Relaxed structures: In0.5625Ga0.4375As/In0.1875Al0.8125As0.5Sb0.5 on In0.625Al0.375As(001)

Each layer is strained to the substrate's lattice, and an alloy is one quasirandom cell.

A superlattice of the two layers (Al20As36Ga11In17Sb12), relaxed in r2SCAN:
96
Lattice="8.3835 0 0 0 8.3835 0 0 0 35.6682" pbc="T T T"
In 8.364 4.216 0.711
Ga 4.21 4.29 0.701
In 4.188 8.304 0.754
In 0.011 8.364 0.829
As 2.192 4.298 2.135
As 6.192 4.216 2.204
As 6.27 0.002 2.373
As 2.119 8.288 2.354
In 2.126 2.169 3.69
Ga 6.249 2.163 3.653
Ga 2.113 6.221 3.668
Ga 6.273 6.242 3.656
As 4.198 6.191 5.032
As 8.379 6.181 5.005
As 8.264 2.207 5.09
As 4.308 2.199 5.152
Ga 4.229 4.234 6.53
Ga 8.343 4.225 6.509
In 4.228 8.348 6.539
In 8.338 8.355 6.526
As 2.093 4.196 7.826
As 6.29 4.298 7.943
As 2.097 0.011 8.031
As 6.276 8.282 8.149
In 2.116 2.167 9.507
In 6.273 2.16 9.506
In 2.113 6.231 9.496
Ga 6.275 6.226 9.493
As 8.273 6.252 10.911
As 0 2.115 11.039
As 4.307 6.171 10.991
As 4.198 2.21 11.112
Ga 4.232 4.228 12.526
In 4.247 8.346 12.502
In 8.324 8.333 12.503
In 8.343 4.228 12.561
As 2.208 4.304 13.936
As 2.093 8.262 13.981
As 6.174 4.192 14.07
As 6.286 0 14.163
In 2.114 2.097 15.382
Ga 2.138 6.277 15.409
Ga 6.25 2.126 15.486
Ga 6.245 6.258 15.47
As 0.023 6.181 16.747
As 4.244 2.068 16.933
As 8.313 2.187 16.857
As 4.166 6.304 16.868
Al 0.078 4.221 18.239
Al 4.116 4.198 18.195
In 8.374 8.336 18.278
Al 4.187 8.366 18.286
As 2.127 4.209 19.657
Sb 6.259 4.215 19.723
As 2.198 8.367 19.746
As 6.17 8.348 19.754
Al 2.136 2.115 21.037
Al 2.198 6.272 21.109
Al 6.241 1.98 21.156
Al 6.151 6.388 21.229
Sb 0.031 2.123 22.628
Sb 0.008 6.251 22.607
Sb 4.148 2.062 22.749
As 4.148 6.322 22.663
Al 4.199 4.335 24.118
Al 8.348 4.2 24.235
Al 4.099 8.235 24.25
In 0.095 8.364 24.382
Sb 2.127 4.311 25.724
Sb 6.227 4.23 25.816
As 2.243 8.222 25.843
Sb 6.165 8.348 25.918
In 2.24 2.014 27.271
Al 6.126 2.124 27.42
Al 2.142 6.348 27.41
Al 6.272 6.261 27.52
Sb 8.344 2.156 28.849
As 0.053 6.248 28.781
As 4.167 6.303 28.879
As 4.234 2.082 28.973
Al 4.107 4.215 30.242
Al 0.137 4.334 30.317
Al 4.197 8.361 30.321
In 0.001 8.279 30.462
Sb 6.281 4.241 31.742
As 2.155 4.244 31.757
As 6.128 8.332 31.857
As 2.262 8.355 31.853
Al 2.153 2.126 33.111
Al 6.253 2.016 33.191
Al 2.263 6.278 33.242
Al 6.123 6.357 33.322
Sb 0.013 6.336 34.636
Sb 0.033 2.054 34.665
Sb 4.18 2.183 34.801
As 4.181 6.215 34.816
